Relaxed structures: CsNaZnS2

Films of CsNaZnS2 were cut with (001) or (100) faces. Each has the bulk's composition, and bare surfaces. Indices refer to the conventional cell of the ordered crystal (C2/c). The in-plane lattice was held at the bulk's, and all atoms relaxed.

CsNaZnS2 (C2/c), relaxed in LDA (SIESTA):
{"group": "C2/c", "cell": {"a": 7.504, "b": 12.055, "c": 6.245, "beta": 119.17}, "sites": [["Cs", "4e", 0, 0.1193, 0.75], ["Na", "4e", 0, 0.2451, 0.25], ["S", "8f", 0.1837, 0.3931, 0.6093], ["Zn", "4e", 0, 0.4978, 0.75]]}

The (001) surface of CsNaZnS2 (C2/c), 8.2 Å film, relaxed in HSE06 (VASP):
15
Lattice="7.2613 0.0498 0 -3.0608 6.5849 0 0 0 20.037" pbc="T T F"
S 0.452 3.466 6.439
Cs 1.791 0.087 6.745
Na 5.438 2.331 7.099
Zn 2.146 4.263 7.568
S 2.729 6.405 8.114
S 3.587 3.075 9.016
Na 3.844 0.443 10.019
Cs 0.044 2.849 10.019
Zn 3.637 5.221 10.019
S -1.705 6.134 11.021
S 2.179 5.535 11.923
Zn 6.926 0.394 12.469
Na -0.241 4.78 12.938
Cs 3.287 2.451 13.292
S -0.339 2.216 13.598

The (001) surface of CsNaZnS2 (C2/c), 8.2 Å film, relaxed in PBEsol (Quantum ESPRESSO):
15
Lattice="7.1916 -0.0007 0 -3.0767 6.5003 0 0 0 20.037" pbc="T T F"
S 0.424 3.475 6.468
Cs 1.808 0.164 6.902
Na 5.35 2.291 7.076
Zn 2.109 4.208 7.611
S 2.739 6.32 8.147
S 3.526 2.976 9.017
Na 3.856 0.377 10.019
Cs 0.014 2.809 10.019
Zn 3.589 5.098 10.019
S -1.712 6.064 11.02
S 2.121 5.344 11.89
Zn 6.838 0.316 12.426
Na -0.312 4.708 12.961
Cs 3.173 2.319 13.135
S -0.412 2.154 13.569

The (001) surface of CsNaZnS2 (C2/c), 8.2 Å film, relaxed in r2SCAN (VASP):
15
Lattice="7.2371 -0.0352 0 -3.1273 6.5266 0 0 0 20.037" pbc="T T F"
S 0.437 3.439 6.406
Cs 1.825 0.112 6.827
Na 5.394 2.253 7.052
Zn 2.107 4.198 7.566
S 2.666 6.325 8.147
S 3.547 2.987 8.983
Na 3.835 0.387 10.019
Cs -0.015 2.824 10.019
Zn 3.558 5.108 10.019
S -1.766 6.062 11.054
S 2.077 5.395 11.89
Zn 6.888 0.283 12.471
Na -0.312 4.705 12.985
Cs 3.224 2.321 13.21
S -0.378 2.152 13.631

The (001) surface of CsNaZnS2 (C2/c), 8.2 Å film, relaxed in LDA (SIESTA):
15
Lattice="7.1003 -0.058 0 -3.0894 6.3932 0 0 0 20.037" pbc="T T F"
S 0.377 3.42 6.46
Cs 1.827 0.194 7.048
Na 5.25 2.237 7.093
Zn 2.047 4.115 7.64
S 2.69 6.222 8.178
S 3.458 2.84 9.027
Na 3.851 0.309 10.019
Cs -0.034 2.768 10.019
Zn 3.513 4.96 10.019
S -1.694 5.974 11.01
S 2.02 5.164 11.859
Zn 6.739 0.254 12.397
Na -0.383 4.613 12.944
Cs 3.089 2.188 12.989
S -0.447 2.118 13.577

The (100) surface of CsNaZnS2 (C2/c), 10.0 Å film, relaxed in HSE06 (VASP):
30
Lattice="12.2169 0 0 0 6.4476 0 0 0 22.0602" pbc="T T F"
S 10.859 1.959 6.534
S 1.358 5.183 6.534
Zn 0.128 0.42 7.498
Zn 12.089 3.644 7.498
Cs 4.191 0.418 7.731
Cs 8.026 3.642 7.731
Na 9.307 0.446 7.909
Na 2.91 3.67 7.909
S 1.336 1.897 8.934
S 10.881 5.121 8.934
S 7.293 0.664 9.71
S 4.924 3.888 9.71
Na 2.996 2.299 11.03
Zn 6.189 2.299 11.03
Cs 10.918 2.299 11.03
Cs 1.299 5.522 11.03
Zn 6.028 5.522 11.03
Na 9.221 5.522 11.03
S 4.924 0.709 12.35
S 7.293 3.933 12.35
S 1.336 2.7 13.126
S 10.881 5.924 13.126
Na 2.91 0.927 14.151
Na 9.307 4.151 14.151
Cs 8.026 0.955 14.329
Cs 4.191 4.179 14.329
Zn 12.089 0.953 14.562
Zn 0.128 4.177 14.562
S 10.859 2.638 15.527
S 1.358 5.862 15.527

The (100) surface of CsNaZnS2 (C2/c), 10.0 Å film, relaxed in PBEsol (Quantum ESPRESSO):
30
Lattice="12.1533 0 0 0 6.346 0 0 0 22.0602" pbc="T T F"
S 10.799 2.005 6.638
S 1.355 5.178 6.638
Zn 0.08 0.453 7.626
Zn 12.073 3.626 7.626
Na 9.207 0.366 7.778
Na 2.947 3.539 7.778
Cs 4.135 0.375 7.979
Cs 8.018 3.548 7.979
S 1.298 1.954 8.993
S 10.855 5.127 8.993
S 7.263 0.65 9.726
S 4.89 3.823 9.726
Na 2.977 2.262 11.03
Zn 6.14 2.262 11.03
Cs 10.85 2.262 11.03
Cs 1.303 5.435 11.03
Zn 6.013 5.435 11.03
Na 9.176 5.435 11.03
S 4.89 0.701 12.334
S 7.263 3.874 12.334
S 1.298 2.571 13.067
S 10.855 5.744 13.067
Cs 8.018 0.977 14.081
Cs 4.135 4.15 14.081
Na 2.947 0.985 14.282
Na 9.207 4.158 14.282
Zn 12.073 0.899 14.435
Zn 0.08 4.072 14.435
S 10.799 2.519 15.422
S 1.355 5.692 15.422

The (100) surface of CsNaZnS2 (C2/c), 10.0 Å film, relaxed in r2SCAN (VASP):
30
Lattice="12.267 0 0 0 6.3796 0 0 0 22.0602" pbc="T T F"
S 10.906 2.008 6.583
S 1.361 5.198 6.583
Zn 0.113 0.471 7.556
Zn 12.154 3.661 7.556
Cs 4.218 0.45 7.818
Cs 8.049 3.64 7.818
Na 9.331 0.449 7.863
Na 2.936 3.638 7.863
S 1.323 1.956 8.962
S 10.944 5.146 8.962
S 7.342 0.659 9.729
S 4.924 3.849 9.729
Na 2.994 2.274 11.03
Zn 6.2 2.274 11.03
Cs 10.922 2.274 11.03
Cs 1.345 5.464 11.03
Zn 6.067 5.464 11.03
Na 9.273 5.464 11.03
S 4.924 0.7 12.331
S 7.342 3.89 12.331
S 1.323 2.593 13.098
S 10.944 5.783 13.098
Na 2.936 0.91 14.197
Cs 8.049 0.909 14.242
Cs 4.218 4.099 14.242
Na 9.331 4.1 14.197
Zn 12.154 0.888 14.504
Zn 0.113 4.077 14.504
S 10.906 2.541 15.477
S 1.361 5.731 15.477

The (100) surface of CsNaZnS2 (C2/c), 10.0 Å film, relaxed in LDA (SIESTA):
30
Lattice="12.0602 0 0 0 6.2421 0 0 0 22.0602" pbc="T T F"
S 10.686 2.092 6.7
S 1.374 5.213 6.7
Na 9.146 0.385 7.731
Zn 0.057 0.546 7.714
Na 2.915 3.506 7.731
Zn 12.004 3.667 7.714
Cs 4.103 0.422 8.136
Cs 7.957 3.543 8.136
S 1.284 2.039 9.066
S 10.776 5.16 9.066
S 7.241 0.639 9.728
S 4.82 3.76 9.728
Na 2.972 2.225 11.03
Zn 6.084 2.225 11.03
Cs 10.722 2.225 11.03
Cs 1.338 5.346 11.03
Zn 5.976 5.346 11.03
Na 9.088 5.346 11.03
S 4.82 0.69 12.332
S 7.241 3.811 12.332
S 1.284 2.411 12.994
S 10.776 5.532 12.994
Cs 7.957 0.907 13.924
Cs 4.103 4.028 13.924
Zn 12.004 0.783 14.346
Na 2.915 0.945 14.329
Zn 0.057 3.904 14.346
Na 9.146 4.066 14.329
S 10.686 2.359 15.36
S 1.374 5.48 15.36
